Relaxed structures from a DFT study of Sc on Si's site at the I3 (T2) stacking fault on (0001) in Si (P63/mmc)

They can include metastable forms, forms that only their symmetry keeps from distorting, and reference structures, such as a clean host or a free molecule. Many lattices were held, and may come from another functional. Learned potentials proposed many of the starting structures, and made any amorphous part.

A periodic cell with the fault and a point defect at one site (1 Sc and 239 Si atoms, charge -1), relaxed in r2SCAN:
240
Lattice="11.487 -6.632 0 0 13.264 0 0 0 31.6319" pbc="T T T"
Si 5.743 -3.315 0.022
Si 9.574 -3.316 0.022
Si 0 0.001 0.022
Si 3.828 0.001 0.022
Si 7.657 0 0.022
Si 1.914 3.316 0.022
Si 5.742 3.315 0.022
Si 9.572 3.317 0.022
Si 0.001 6.632 0.022
Si 3.828 6.632 0.022
Si 7.658 6.632 0.022
Si 1.914 9.95 0.022
Si 5.743 -3.314 2.388
Si 9.574 -3.317 2.388
Si 0 0.001 2.389
Si 3.828 0.001 2.389
Si 7.657 0 2.388
Si 1.914 3.316 2.389
Si 5.741 3.315 2.387
Si 9.572 3.317 2.388
Si 0.001 6.632 2.388
Si 3.828 6.632 2.388
Si 7.659 6.632 2.388
Si 1.914 9.951 2.387
Si 7.659 -4.421 3.184
Si 1.914 -1.104 3.19
Si 5.743 -1.104 3.189
Si 9.573 -1.106 3.184
Si 0 2.211 3.19
Si 3.828 2.211 3.19
Si 7.657 2.212 3.184
Si 1.914 5.527 3.189
Si 5.743 5.526 3.184
Si 9.573 5.527 3.189
Si 0.001 8.844 3.184
Si 3.828 8.844 3.184
Si 7.659 -4.42 5.549
Si 9.572 -1.106 5.549
Si 7.655 2.212 5.549
Si 5.742 5.526 5.549
Si 0 8.845 5.549
Si 3.827 8.845 5.549
Si 1.914 -1.104 5.557
Si 5.743 -1.104 5.557
Si 0 2.211 5.557
Si 3.828 2.211 5.557
Si 1.913 5.528 5.557
Si 9.571 5.528 5.557
Si 7.661 0.003 6.346
Si 11.482 0.004 6.347
Si 9.57 3.313 6.347
Si 3.831 6.636 6.347
Si 7.653 6.635 6.347
Si 5.743 9.945 6.346
Si 9.571 -3.315 6.354
Si -0.001 0.001 6.358
Si 3.828 0.001 6.358
Si 1.913 3.317 6.358
Si 5.742 3.317 6.355
Si 1.913 9.949 6.354
Si 9.571 -3.315 8.722
Si 3.831 -0.001 8.726
Si 7.665 0.002 8.71
Si 11.479 0.009 8.711
Si 1.913 3.322 8.726
Si 5.741 3.317 8.722
Si 9.566 3.309 8.711
Si 3.832 6.641 8.711
Si 7.647 6.634 8.711
Si 11.481 6.631 8.726
Si 1.912 9.95 8.722
Si 5.746 9.94 8.71
Si 11.484 -4.419 9.526
Si 1.913 -1.106 9.526
Si 5.76 -1.114 9.492
Si 9.574 -1.104 9.522
Si 3.829 2.213 9.526
Si 7.654 2.209 9.522
Si 11.483 2.215 9.522
Si 1.913 5.548 9.492
Si 5.738 5.528 9.522
Si 9.553 5.518 9.492
Si 3.829 8.847 9.522
Si 7.658 8.841 9.522
Si 5.76 -1.115 11.849
Si 9.551 5.517 11.849
Si 1.912 5.55 11.849
Si 11.485 -4.42 11.896
Si 1.912 -1.103 11.897
Si 9.572 -1.102 11.895
Si 3.826 2.212 11.897
Si 7.656 2.21 11.895
Si 11.482 2.213 11.895
Si 5.739 5.53 11.895
Si 3.829 8.845 11.895
Si 7.655 8.842 11.895
Si 3.862 -0.019 12.645
Si 1.912 3.358 12.646
Si 11.449 6.614 12.645
Si 5.743 -3.313 12.689
Si 9.57 -3.314 12.691
Si 7.655 -0.001 12.688
Si 5.741 3.318 12.691
Si 9.567 3.319 12.688
Si 0 6.635 12.689
Si 3.824 6.635 12.688
Si 7.656 6.63 12.688
Si 1.912 9.949 12.691
Si 9.576 -3.317 15.046
Si 4.005 -0.101 14.953
Si 7.688 -0.003 15.046
Si 11.474 0.032 15.046
Si 5.736 3.315 15.046
Si 9.551 3.293 15.045
Si 1.911 3.514 14.955
Si 11.313 6.536 14.954
Si 7.625 6.629 15.045
Si 3.838 6.663 15.046
Si 5.761 9.923 15.046
Si 1.913 9.957 15.046
Si 7.66 -2.211 15.831
Si 11.474 -2.166 15.827
Si 5.786 1.095 15.827
Si 9.571 1.107 15.836
Si 7.653 4.421 15.831
Si 11.453 4.394 15.826
Si 3.836 4.465 15.826
Si 1.913 7.744 15.831
Si 5.742 7.738 15.836
Si 9.528 7.727 15.827
Si 3.86 11.023 15.827
Sc 1.918 1.103 15.899
Si 3.831 -2.202 18.206
Si 7.658 -2.21 18.206
Si 5.738 1.1 18.206
Si 9.571 1.107 18.21
Si 0.006 4.423 18.205
Si 3.819 4.423 18.205
Si 7.655 4.422 18.206
Si 11.481 4.43 18.205
Si 1.913 7.74 18.206
Si 5.742 7.739 18.21
Si 9.575 7.731 18.206
Si 1.912 1.107 18.489
Si 5.742 -3.312 19.004
Si 9.574 -3.316 18.994
Si 7.655 0.001 19.003
Si 5.739 3.316 18.994
Si 9.572 3.32 19.003
Si 0 6.632 19.004
Si 3.826 6.632 19.003
Si 7.658 6.633 19.004
Si 1.913 9.953 18.994
Si 3.852 -0.012 19.063
Si 1.913 3.347 19.063
Si 11.461 6.619 19.063
Si 5.747 -3.314 21.358
Si 9.574 -3.317 21.351
Si 3.86 -0.018 21.395
Si 7.659 -0.003 21.358
Si 5.74 3.316 21.351
Si 9.567 3.318 21.358
Si 1.913 3.355 21.396
Si 0.001 6.636 21.358
Si 3.825 6.637 21.358
Si 7.655 6.629 21.358
Si 11.453 6.614 21.396
Si 1.913 9.952 21.35
Si 9.575 -1.105 22.148
Si 7.655 2.209 22.148
Si 11.484 2.215 22.148
Si 5.738 5.528 22.148
Si 3.83 8.847 22.148
Si 7.659 8.841 22.148
Si 1.913 -1.104 22.152
Si 5.764 -1.117 22.187
Si 0 2.211 22.151
Si 3.827 2.211 22.151
Si 9.55 5.515 22.187
Si 1.913 5.553 22.187
Si 7.659 -4.422 24.521
Si 11.485 -4.42 24.521
Si 1.914 -1.106 24.522
Si 5.755 -1.112 24.545
Si 9.575 -1.105 24.52
Si 3.83 2.212 24.522
Si 7.656 2.21 24.52
Si 11.486 2.214 24.52
Si 1.914 5.541 24.545
Si 5.74 5.527 24.52
Si 9.56 5.521 24.545
Si 3.829 8.846 24.521
Si 9.572 -3.315 25.322
Si 3.83 -0.001 25.32
Si 7.664 0.002 25.329
Si 11.482 0.006 25.329
Si 1.914 3.319 25.32
Si 5.743 3.317 25.322
Si 9.569 3.31 25.329
Si 3.833 6.638 25.329
Si 7.65 6.634 25.329
Si 11.484 6.632 25.32
Si 1.914 9.948 25.322
Si 5.746 9.942 25.329
Si 9.572 -3.315 27.689
Si 0 0 27.687
Si 3.829 0 27.687
Si 7.661 0.001 27.694
Si 11.484 0.002 27.694
Si 1.914 3.316 27.687
Si 5.744 3.317 27.689
Si 9.572 3.313 27.693
Si 3.831 6.634 27.694
Si 7.655 6.633 27.694
Si 1.914 9.948 27.689
Si 5.744 9.945 27.694
Si 7.659 -4.421 28.492
Si 1.914 -1.105 28.487
Si 5.744 -1.105 28.486
Si 9.573 -1.106 28.492
Si 0 2.211 28.487
Si 3.829 2.211 28.487
Si 7.657 2.211 28.492
Si 1.914 5.527 28.486
Si 5.743 5.526 28.492
Si 9.572 5.527 28.486
Si 0.001 8.844 28.492
Si 3.828 8.844 28.492
Si 7.659 -4.421 30.858
Si 1.914 -1.104 30.854
Si 5.743 -1.105 30.854
Si 9.573 -1.105 30.858
Si 0.001 2.211 30.854
Si 3.828 2.211 30.854
Si 7.657 2.211 30.857
Si 1.915 5.527 30.854
Si 5.743 5.526 30.857
Si 9.573 5.527 30.853
Si 0.001 8.844 30.857
Si 3.829 8.844 30.857

A periodic cell with the fault and a point defect at one site (1 Sc and 239 Si atoms, charge -1), relaxed in r2SCAN:
240
Lattice="11.487 -6.632 0 0 13.264 0 0 0 31.6319" pbc="T T T"
Si 5.744 -3.317 0.024
Si 9.573 -3.318 0.024
Si 0 -0.001 0.024
Si 3.828 -0.001 0.024
Si 7.658 -0.001 0.024
Si 1.914 3.314 0.024
Si 5.743 3.314 0.024
Si 9.573 3.316 0.024
Si 0 6.631 0.024
Si 3.829 6.631 0.024
Si 7.659 6.631 0.024
Si 1.914 9.948 0.024
Si 5.744 -3.317 2.395
Si 9.573 -3.318 2.393
Si 0 -0.001 2.394
Si 3.827 -0.001 2.394
Si 7.658 -0.001 2.395
Si 1.914 3.314 2.393
Si 5.743 3.315 2.395
Si 9.574 3.317 2.394
Si 0 6.632 2.395
Si 3.829 6.631 2.395
Si 7.66 6.632 2.393
Si 1.914 9.949 2.394
Si 7.66 -4.423 3.198
Si 1.914 -1.105 3.198
Si 5.742 -1.105 3.196
Si 9.573 -1.108 3.196
Si 0 2.209 3.198
Si 3.828 2.209 3.198
Si 7.66 2.211 3.196
Si 1.915 5.524 3.196
Si 5.746 5.527 3.196
Si 9.574 5.527 3.198
Si 0.001 8.844 3.198
Si 3.828 8.843 3.196
Si 7.663 -4.424 5.569
Si 1.911 -1.103 5.569
Si 5.74 -1.104 5.566
Si 9.574 -1.109 5.566
Si 0 2.207 5.568
Si 3.824 2.208 5.569
Si 7.661 2.214 5.566
Si 1.914 5.523 5.566
Si 5.748 5.528 5.566
Si 9.576 5.529 5.568
Si 0 8.849 5.569
Si 3.826 8.846 5.566
Si 5.746 -3.317 6.361
Si 9.577 -3.32 6.376
Si 0 0 6.38
Si 3.824 -0.002 6.377
Si 7.658 0 6.359
Si 1.91 3.312 6.377
Si 5.741 3.315 6.361
Si 9.574 3.322 6.377
Si 0 6.635 6.361
Si 3.829 6.632 6.359
Si 7.663 6.63 6.376
Si 1.914 9.954 6.377
Si 5.746 -3.317 8.728
Si 9.585 -3.326 8.75
Si 3.813 -0.005 8.75
Si 7.658 0.001 8.725
Si 1.902 3.306 8.75
Si 5.741 3.315 8.728
Si 9.576 3.333 8.75
Si 0 6.636 8.728
Si 3.829 6.633 8.725
Si 7.674 6.627 8.749
Si 1.912 9.965 8.75
Si 0 0.001 8.751
Si 7.659 -4.42 9.535
Si 5.743 -1.105 9.521
Si 9.574 -1.105 9.521
Si 3.829 2.212 9.535
Si 7.659 2.213 9.521
Si 1.914 5.527 9.521
Si 5.745 5.527 9.521
Si 0 8.844 9.535
Si 3.829 8.845 9.522
Si 1.901 -1.096 9.592
Si 0 2.196 9.592
Si 9.587 5.536 9.591
Si 7.66 -4.42 11.906
Si 5.742 -1.104 11.888
Si 9.574 -1.105 11.888
Si 3.828 2.211 11.906
Si 7.659 2.214 11.888
Si 1.914 5.527 11.888
Si 5.746 5.528 11.888
Si 0 8.846 11.907
Si 3.829 8.846 11.888
Si 1.836 -1.058 11.982
Si 0 2.121 11.982
Si 9.652 5.574 11.981
Si 5.742 -3.313 12.685
Si 9.584 -3.314 12.677
Si 3.824 -0.009 12.678
Si 7.658 0.002 12.677
Si 1.903 3.318 12.678
Si 5.745 3.319 12.686
Si 9.566 3.328 12.678
Si 0 6.631 12.685
Si 3.829 6.633 12.677
Si 7.664 6.623 12.678
Si 1.921 9.959 12.678
Si 0 0.001 13.067
Si 5.743 -3.314 15.038
Si 9.528 -3.22 15.02
Si 3.933 -0.007 15.021
Si 7.658 0.002 15.025
Si 9.513 3.233 15.021
Si 5.745 3.318 15.038
Si 1.959 3.411 15.021
Si 0.001 6.633 15.038
Si 3.83 6.633 15.025
Si 7.556 6.625 15.021
Si 1.974 9.865 15.021
Si 9.29 -5.361 15.804
Si 3.83 -2.21 15.829
Si 7.623 -2.166 15.826
Si 5.798 1.116 15.826
Si 9.554 1.056 15.826
Si 2.198 1.27 15.803
Si 0 4.424 15.829
Si 7.657 4.423 15.829
Si 3.864 4.465 15.826
Si 1.935 7.687 15.826
Si 5.69 7.748 15.826
Si 0 10.728 15.804
Sc 0 0.001 15.969
Si 9.509 -5.489 18.146
Si 1.978 1.143 18.146
Si 0 10.981 18.146
Si 3.834 -2.212 18.199
Si 7.657 -2.203 18.195
Si 5.75 1.105 18.195
Si 9.568 1.102 18.195
Si 0 4.428 18.199
Si 3.831 4.428 18.195
Si 7.654 4.42 18.199
Si 1.919 7.734 18.195
Si 5.738 7.736 18.195
Si 0 0.001 18.896
Si 5.748 -3.317 18.992
Si 9.574 -3.307 18.993
Si 3.836 -0.003 18.993
Si 7.658 0.001 19
Si 1.915 3.325 18.993
Si 5.74 3.315 18.992
Si 9.566 3.314 18.993
Si 0 6.638 18.992
Si 3.829 6.633 19
Si 7.652 6.629 18.993
Si 1.922 9.946 18.994
Si 5.745 -3.317 21.344
Si 9.571 -3.31 21.341
Si 0 0 21.281
Si 3.836 -0.002 21.341
Si 7.658 0 21.35
Si 1.916 3.322 21.341
Si 5.743 3.315 21.344
Si 9.568 3.31 21.342
Si 0 6.633 21.344
Si 3.829 6.632 21.35
Si 7.651 6.63 21.342
Si 1.919 9.943 21.342
Si 7.659 -4.422 22.137
Si 1.911 -1.103 22.114
Si 5.746 -1.108 22.145
Si 9.574 -1.102 22.145
Si 0 2.206 22.114
Si 3.828 2.21 22.137
Si 7.655 2.21 22.145
Si 1.914 5.53 22.145
Si 5.741 5.524 22.145
Si 9.576 5.529 22.114
Si 0 8.844 22.138
Si 3.833 8.842 22.145
Si 7.658 -4.422 24.509
Si 1.909 -1.103 24.494
Si 5.745 -1.107 24.515
Si 9.574 -1.105 24.515
Si 0 2.203 24.493
Si 3.83 2.21 24.509
Si 7.657 2.21 24.515
Si 1.914 5.527 24.515
Si 5.743 5.525 24.515
Si 9.579 5.529 24.494
Si 0.001 8.842 24.509
Si 3.831 8.842 24.515
Si 5.745 -3.318 25.315
Si 9.576 -3.32 25.306
Si 0 -0.001 25.307
Si 3.825 -0.002 25.306
Si 7.658 -0.001 25.316
Si 1.912 3.312 25.306
Si 5.743 3.314 25.315
Si 9.574 3.319 25.306
Si 0 6.632 25.315
Si 3.829 6.631 25.316
Si 7.662 6.63 25.306
Si 1.914 9.951 25.306
Si 5.745 -3.318 27.684
Si 9.575 -3.318 27.677
Si 0 -0.001 27.678
Si 3.827 -0.002 27.677
Si 7.658 -0.001 27.685
Si 1.913 3.314 27.677
Si 5.743 3.314 27.684
Si 9.573 3.317 27.678
Si 0 6.632 27.684
Si 3.829 6.631 27.685
Si 7.66 6.63 27.677
Si 1.915 9.949 27.678
Si 7.66 -4.424 28.481
Si 1.914 -1.106 28.482
Si 5.743 -1.106 28.484
Si 9.573 -1.108 28.484
Si 0.001 2.209 28.482
Si 3.828 2.208 28.481
Si 7.659 2.21 28.484
Si 1.915 5.524 28.484
Si 5.745 5.526 28.484
Si 9.574 5.526 28.482
Si 0.001 8.844 28.482
Si 3.829 8.842 28.484
Si 7.659 -4.423 30.852
Si 1.914 -1.106 30.852
Si 5.743 -1.106 30.854
Si 9.573 -1.107 30.854
Si 0 2.209 30.852
Si 3.829 2.209 30.852
Si 7.659 2.21 30.854
Si 1.915 5.525 30.854
Si 5.745 5.526 30.854
Si 9.574 5.526 30.852
Si 0.001 8.842 30.852
Si 3.829 8.842 30.854

A periodic cell with the fault and a point defect at one site (1 Sc and 239 Si atoms, charge -1), relaxed in r2SCAN:
240
Lattice="11.487 -6.632 0 0 13.264 0 0 0 31.6319" pbc="T T T"
Si 5.746 -3.317 0.021
Si 9.575 -3.317 0.024
Si 0.002 -0.001 0.023
Si 3.83 -0.001 0.023
Si 7.66 -0.001 0.022
Si 1.916 3.315 0.023
Si 5.746 3.315 0.021
Si 9.575 3.316 0.023
Si 0.002 6.631 0.021
Si 3.831 6.631 0.022
Si 7.661 6.631 0.024
Si 1.917 9.948 0.024
Si 5.745 -3.317 2.388
Si 9.575 -3.316 2.391
Si 0.002 -0.001 2.391
Si 3.831 -0.001 2.391
Si 7.66 -0.001 2.389
Si 1.916 3.315 2.39
Si 5.746 3.316 2.387
Si 9.574 3.316 2.391
Si 0.002 6.631 2.388
Si 3.831 6.631 2.389
Si 7.66 6.631 2.391
Si 1.917 9.948 2.391
Si 7.659 -4.421 3.186
Si 1.916 -1.106 3.192
Si 5.746 -1.107 3.189
Si 9.575 -1.105 3.189
Si 0.002 2.21 3.192
Si 3.832 2.211 3.186
Si 7.659 2.21 3.188
Si 1.916 5.527 3.188
Si 5.745 5.525 3.189
Si 9.575 5.526 3.192
Si 0.002 8.841 3.186
Si 3.832 8.842 3.189
Si 7.657 -4.42 5.552
Si 1.916 -1.105 5.56
Si 5.747 -1.107 5.556
Si 9.574 -1.104 5.556
Si 0.002 2.209 5.56
Si 3.834 2.212 5.552
Si 7.658 2.209 5.556
Si 1.917 5.528 5.556
Si 5.743 5.525 5.556
Si 9.575 5.527 5.56
Si 0.002 8.839 5.552
Si 3.832 8.841 5.556
Si 5.745 -3.316 6.358
Si 9.57 -3.315 6.35
Si 0.002 -0.001 6.366
Si 3.834 0.002 6.35
Si 7.659 0 6.359
Si 1.92 3.317 6.35
Si 5.745 3.316 6.358
Si 9.575 3.311 6.35
Si 0.002 6.631 6.358
Si 3.83 6.631 6.359
Si 7.656 6.634 6.35
Si 1.915 9.943 6.35
Si 5.746 -3.317 8.728
Si 9.569 -3.311 8.715
Si 0.001 -0.001 8.735
Si 3.837 0.001 8.714
Si 7.659 0 8.728
Si 1.921 3.32 8.714
Si 5.744 3.314 8.728
Si 9.572 3.309 8.715
Si 0.002 6.633 8.728
Si 3.83 6.631 8.728
Si 7.652 6.633 8.715
Si 1.918 9.941 8.714
Si 7.661 -4.423 9.527
Si 1.933 -1.115 9.503
Si 5.746 -1.106 9.525
Si 9.574 -1.105 9.525
Si 0.001 2.23 9.504
Si 3.829 2.209 9.526
Si 7.659 2.21 9.525
Si 1.916 5.526 9.525
Si 5.745 5.526 9.525
Si 9.557 5.517 9.504
Si 0.002 8.844 9.526
Si 3.831 8.842 9.525
Si 7.658 -4.421 11.901
Si 1.919 -1.108 11.864
Si 5.741 -1.102 11.897
Si 9.573 -1.111 11.897
Si 0.001 2.213 11.864
Si 3.832 2.211 11.9
Si 7.664 2.212 11.897
Si 1.917 5.521 11.897
Si 5.749 5.529 11.897
Si 9.572 5.525 11.864
Si 0.001 8.84 11.9
Si 3.826 8.844 11.897
Si 0.002 -0.001 12.57
Si 5.741 -3.314 12.693
Si 9.577 -3.322 12.692
Si 3.824 -0.001 12.692
Si 7.659 -0.001 12.686
Si 1.912 3.31 12.692
Si 5.748 3.317 12.693
Si 9.577 3.321 12.692
Si 0.001 6.627 12.693
Si 3.83 6.631 12.686
Si 7.666 6.631 12.692
Si 1.913 9.953 12.692
Si 5.744 -3.316 15.049
Si 9.541 -3.27 15.049
Si 3.886 0.005 15.049
Si 7.659 0 15.035
Si 5.747 3.317 15.049
Si 9.551 3.265 15.049
Si 1.949 3.361 15.049
Si 0.001 6.629 15.049
Si 3.83 6.631 15.035
Si 7.602 6.636 15.049
Si 1.94 9.896 15.049
Sc 11.482 -6.629 15.189
Si 3.828 -2.21 15.841
Si 7.638 -2.178 15.829
Si 5.783 1.107 15.829
Si 9.557 1.07 15.829
Si 0.002 4.417 15.841
Si 7.662 4.422 15.841
Si 3.852 4.453 15.829
Si 1.933 7.702 15.829
Si 5.705 7.739 15.829
Si 9.335 -5.39 15.937
Si 2.147 1.238 15.933
Si 0.003 10.787 15.933
Si 3.827 -2.21 18.216
Si 7.659 -2.208 18.204
Si 1.951 1.125 18.249
Si 5.749 1.103 18.204
Si 9.573 1.101 18.204
Si 0.002 4.416 18.217
Si 3.832 4.423 18.204
Si 7.664 4.422 18.217
Si 1.919 7.734 18.204
Si 5.742 7.736 18.204
Si 0.002 11.012 18.249
Si 9.539 -5.507 18.251
Si 5.745 -3.317 19
Si 9.569 -3.304 19.027
Si 0.002 -0.001 18.975
Si 3.845 -0.003 19.026
Si 7.66 -0.001 19.005
Si 1.922 3.328 19.026
Si 5.746 3.315 19.001
Si 9.566 3.304 19.026
Si 0.003 6.631 19.001
Si 3.831 6.631 19.005
Si 7.646 6.629 19.027
Si 1.925 9.936 19.026
Si 0.001 -0.001 21.335
Si 5.747 -3.318 21.355
Si 9.574 -3.306 21.371
Si 3.841 -0.007 21.37
Si 7.66 -0.001 21.358
Si 1.917 3.326 21.37
Si 5.744 3.313 21.355
Si 9.565 3.309 21.37
Si 0.002 6.633 21.355
Si 3.831 6.631 21.358
Si 7.649 6.625 21.371
Si 1.926 9.941 21.37
Si 1.915 -1.106 22.146
Si 0.002 2.208 22.147
Si 9.576 5.526 22.147
Si 7.66 -4.423 22.153
Si 5.753 -1.111 22.161
Si 9.576 -1.098 22.161
Si 3.831 2.209 22.153
Si 7.653 2.206 22.161
Si 1.916 5.534 22.161
Si 5.738 5.52 22.161
Si 0.002 8.841 22.153
Si 3.839 8.838 22.161
Si 7.66 -4.422 24.523
Si 1.916 -1.106 24.517
Si 5.75 -1.109 24.528
Si 9.576 -1.102 24.529
Si 0.003 2.208 24.518
Si 3.832 2.21 24.523
Si 7.657 2.208 24.528
Si 1.916 5.529 24.528
Si 5.743 5.523 24.529
Si 9.576 5.526 24.518
Si 0.003 8.841 24.523
Si 3.836 8.84 24.528
Si 5.748 -3.318 25.328
Si 9.576 -3.317 25.32
Si 0.002 -0.002 25.319
Si 3.831 -0.003 25.319
Si 7.66 -0.001 25.329
Si 1.916 3.315 25.319
Si 5.744 3.313 25.327
Si 9.574 3.315 25.319
Si 0.002 6.633 25.327
Si 3.831 6.631 25.328
Si 7.66 6.63 25.32
Si 1.918 9.947 25.319
Si 5.747 -3.318 27.693
Si 9.575 -3.318 27.687
Si 0.002 -0.001 27.687
Si 3.831 -0.002 27.687
Si 7.66 -0.001 27.693
Si 1.916 3.314 27.687
Si 5.745 3.314 27.693
Si 9.575 3.315 27.687
Si 0.002 6.632 27.693
Si 3.831 6.631 27.693
Si 7.661 6.631 27.687
Si 1.917 9.947 27.687
Si 7.662 -4.423 28.489
Si 1.917 -1.106 28.487
Si 5.745 -1.106 28.489
Si 9.575 -1.107 28.489
Si 0.003 2.209 28.487
Si 3.83 2.209 28.488
Si 7.661 2.21 28.489
Si 1.917 5.525 28.489
Si 5.747 5.526 28.489
Si 9.575 5.526 28.487
Si 0.003 8.843 28.489
Si 3.831 8.842 28.489
Si 7.661 -4.423 30.856
Si 1.917 -1.106 30.855
Si 5.745 -1.106 30.856
Si 9.575 -1.107 30.856
Si 0.002 2.21 30.855
Si 3.831 2.209 30.856
Si 7.661 2.21 30.856
Si 1.917 5.525 30.856
Si 5.747 5.526 30.856
Si 9.575 5.526 30.855
Si 0.003 8.843 30.856
Si 3.831 8.842 30.856
